Relaxed point defects in WMo (Cmmm)

Each is one defect in a periodic cell, named by the atoms that it adds and removes. Nearby atoms may have rearranged, and its site needn't be the most stable one. Unless it was free, the lattice is the bulk crystal's, which may come from another functional.

U in place of one W atom (Mo24UW23), relaxed in r2SCAN:
48
Lattice="9.4784 0 0 3.1595 0 -8.9366 0 8.942 -4.4683" pbc="T T T"
Mo 4.747 4.473 -11.169
Mo 7.904 4.474 -11.169
Mo 11.061 4.475 -11.168
Mo 6.331 6.703 -11.157
Mo 9.473 6.7 -11.159
Mo 3.167 6.662 -11.121
U 3.165 0.003 -8.935
W 6.378 0.002 -8.933
W 9.429 0.003 -8.936
W 4.743 2.235 -8.935
W 7.904 2.248 -8.933
W 11.061 2.242 -8.936
W 3.165 4.477 -8.925
W 6.32 4.46 -8.935
W 9.486 4.453 -8.942
W 4.747 6.71 -8.929
W 7.901 6.712 -8.938
W 11.064 6.711 -8.934
Mo 9.481 6.662 -6.754
Mo 4.736 0.002 -6.724
Mo 7.906 0.001 -6.69
Mo 11.075 0.004 -6.725
Mo 6.329 2.245 -6.69
Mo 9.473 2.246 -6.696
Mo 1.585 4.474 -6.701
Mo 4.747 4.481 -6.703
Mo 7.902 4.467 -6.698
Mo 3.175 6.702 -6.705
Mo 6.32 6.703 -6.711
Mo 3.167 2.286 -6.647
W 6.324 0.003 -4.467
W 9.491 0.003 -4.487
W 1.584 2.237 -4.467
W 4.748 2.236 -4.463
W 7.902 2.238 -4.472
W 3.162 4.495 -4.459
W 6.328 4.487 -4.466
W 9.483 4.471 -4.477
W 1.588 6.706 -4.465
W 4.744 6.7 -4.468
W 7.905 6.712 -4.466
W 3.157 0.002 -4.446
Mo 9.481 2.286 -2.281
Mo 1.573 0.002 -2.208
Mo 4.742 0.005 -2.243
Mo 7.913 0.004 -2.21
Mo 3.175 2.248 -2.242
Mo 6.317 2.245 -2.244

U in place of one Mo atom (Mo23UW24), relaxed in r2SCAN:
48
Lattice="9.4784 0 0 3.1595 0 -8.9366 0 8.942 -4.4683" pbc="T T T"
Mo 7.9 4.497 -11.162
Mo 11.069 4.49 -11.169
Mo 3.181 6.734 -11.169
Mo 6.31 6.727 -11.168
Mo 9.483 6.702 -11.17
W 4.742 2.274 -8.988
W 7.914 2.247 -8.943
W 11.058 2.244 -8.946
W 3.158 4.474 -8.934
W 6.331 4.473 -8.936
W 9.484 4.474 -8.935
W 4.746 6.674 -8.881
W 7.91 6.704 -8.923
W 11.054 6.701 -8.926
U 4.744 0.003 -6.701
Mo 7.957 0.004 -6.699
Mo 11.01 0.002 -6.702
Mo 3.179 2.221 -6.701
Mo 6.308 2.214 -6.701
Mo 9.484 2.246 -6.699
Mo 1.589 4.451 -6.707
Mo 4.746 4.473 -6.691
Mo 7.898 4.458 -6.701
Mo 3.166 6.707 -6.7
Mo 6.326 6.707 -6.693
Mo 9.48 6.709 -6.707
W 3.167 0.002 -4.463
W 6.323 0.001 -4.46
W 9.485 0.003 -4.458
W 1.577 2.244 -4.461
W 7.908 2.244 -4.456
W 3.165 4.474 -4.467
W 6.328 4.481 -4.471
W 9.48 4.466 -4.462
W 1.582 6.672 -4.524
W 4.753 6.703 -4.471
W 7.9 6.704 -4.477
W 4.747 2.275 -4.409
Mo 1.589 0.005 -2.262
Mo 4.74 0.001 -2.203
Mo 7.904 0.003 -2.232
Mo 3.164 2.241 -2.234
Mo 6.328 2.239 -2.226
Mo 9.482 2.241 -2.24
Mo 1.584 4.475 -2.242
W 0.007 0.005 -0.004
W 3.162 0.004 -0.002
W 6.323 0.003 -0.007
